Y3CCl5 (P-62m)

Y3CCl5 was derived from Y3CF5 (P-62m; itself a randomly generated crystal) by replacing F by Cl.

Structure relaxed by r2SCAN in the program VASP. Also run on that structure: the hybrid HSE06@PBE (GPAW). Relaxed separately: PBEsol (VASP) and the machine-learned potential SevenNet-l3i5.

Computing times, on virtual CPUs of a shared server
Method | k-points | One run
r2SCAN (VASP) | 4×4×6 | not given
r2SCAN (GPAW) | 4×4×6 | 5 min on 2 CPUs
PBEsol (VASP) | 4×4×6 | not given
rSCAN (Quantum ESPRESSO) | 4×4×6 | not given
HSE06@PBE (GPAW) | 2×2×3 | 54 s on 2 CPUs
SevenNet-l3i5 | n/a | under 1 s on 1 CPU
One run is the wall time to compute the 9-atom cell from scratch, at fixed geometry with those k-points, plus any analysis of its bands, orbitals and charges, which differs between methods.

A machine-learned potential finds that this structure, once disturbed, distorts and gains at least 556 meV per atom. The formation energy's elemental references include diamond-cubic C.

The crystal is hexagonal (P-62m). Its primitive cell in POSCAR format:
Y3CCl5
1.0
7.7945 0 0
-3.8973 6.7503 0
0 0 4.0269
C Cl Y
1 5 3
Direct
0 0 0
0.5274 0.5274 0
0.3333 0.6667 0.5
0 0.4726 0
0.4726 0 0
0.6667 0.3333 0.5
0.7362 0.7362 0.5
0 0.2638 0.5
0.2638 0 0.5

Y has 2 C at 2.88 and 4 Cl at 2.59 to 2.91 Å.

At 0 K, SevenNet-l3i5 finds it unstable, with imaginary vibration at the zone centre (down to 123i cm⁻¹).

Band gap (eV): r2SCAN gives 1.33, HSE06@PBE gives 1.94, PBEsol gives 0.94
Formation energy (eV/atom): r2SCAN gives −1.429, PBEsol gives −1.212, SevenNet-l3i5 gives −1.194
Volume per atom (Å³): r2SCAN gives 23.54, PBEsol gives 22.49, SevenNet-l3i5 gives 25.18
Harmonic-mean electron mass (m_e): r2SCAN gives 0.474, PBEsol gives 0.377

In r2SCAN the gap is direct; the valence edge is mainly C p and Y d; the conduction edge is mainly Y d.